Relaxed point defects in AlMgGaO4 (Imma)

Each is one defect in a periodic cell, named by the atoms that it adds and removes. Nearby atoms may have rearranged, and its site needn't be the most stable one. Unless it was free, the lattice is the bulk crystal's, which may come from another functional.

One interstitial He atom (Al12Ga12HeMg12O48), relaxed in r2SCAN with the lattice free:
85
Lattice="-2.9217 8.6188 -4.0746 0 17.2375 0 5.824 0 -8.1352" pbc="T T T"
O 2.902 8.657 -10.157
Ga 4.362 10.051 -10.172
O 2.902 11.446 -10.157
O 2.904 14.404 -10.161
O 2.899 17.191 -10.161
O 2.899 20.149 -10.161
O 2.904 22.936 -10.161
Al 2.905 7.177 -9.09
Al 2.905 12.926 -9.09
Al 2.909 18.67 -9.091
O 4.375 4.308 -8.214
O 1.434 10.051 -8.214
O 4.371 10.051 -8.217
O 1.443 15.795 -8.215
O 4.375 15.795 -8.214
O 1.443 21.545 -8.215
Mg 5.821 2.872 -8.138
O 1.44 7.176 -8.07
O 4.373 7.176 -8.069
Mg 5.812 8.608 -8.145
Mg -0.005 11.491 -8.147
Mg 5.812 11.494 -8.145
O 1.44 12.926 -8.07
O 4.373 12.927 -8.069
Mg -0.005 14.36 -8.142
Mg 0.004 17.227 -8.14
Mg 5.821 17.23 -8.138
O 1.445 18.67 -8.068
O 4.381 18.67 -8.071
Mg 0.004 20.113 -8.14
Mg -0.005 22.98 -8.142
Mg -0.005 25.849 -8.147
Al 2.911 4.307 -7.195
Al 2.906 10.051 -7.194
Al 2.911 15.796 -7.195
Ga 4.369 1.432 -6.105
O 2.914 2.827 -6.127
O 2.912 5.785 -6.123
Ga 1.458 7.175 -6.104
Ga 4.369 7.18 -6.105
O 0.035 8.555 -6.073
O 2.916 8.572 -6.123
O 0.035 11.548 -6.073
O 2.916 11.53 -6.123
Ga 1.458 12.927 -6.104
Ga 4.369 12.923 -6.105
O -0.004 14.321 -6.087
O 2.912 14.317 -6.123
O -0.008 17.275 -6.087
O 2.914 17.275 -6.127
Ga 1.453 18.67 -6.113
O -0.008 20.065 -6.087
O -0.004 23.019 -6.087
Al 0.044 10.051 -4.987
Al -0.006 15.798 -5.018
Al -0.006 21.542 -5.018
O -1.476 7.181 -4.155
O -1.476 12.921 -4.155
O -1.506 18.67 -4.164
O 1.444 18.67 -4.174
O 1.472 7.175 -4.138
O 1.472 12.927 -4.138
O 1.467 4.302 -3.994
O -1.452 10.051 -3.975
O 1.498 10.051 -3.985
O -1.481 15.794 -4.011
O 1.467 15.8 -3.994
O -1.481 21.546 -4.011
Al -0.053 18.67 -3.163
Al -0.003 7.179 -3.131
Al -0.003 12.924 -3.131
O -0.043 2.929 -2.077
O -0.005 5.702 -2.063
O -0.001 8.656 -2.063
O -0.001 11.446 -2.063
O -0.005 14.401 -2.063
O -0.043 17.173 -2.077
He 1.457 1.432 -2.037
Ga 1.457 4.317 -2.037
Ga 1.457 10.051 -2.037
Ga -1.466 15.794 -2.045
Ga 1.457 15.786 -2.037
Ga -1.466 21.546 -2.045
Mg -0.004 5.742 -0.007
Mg -0.004 14.361 -0.007
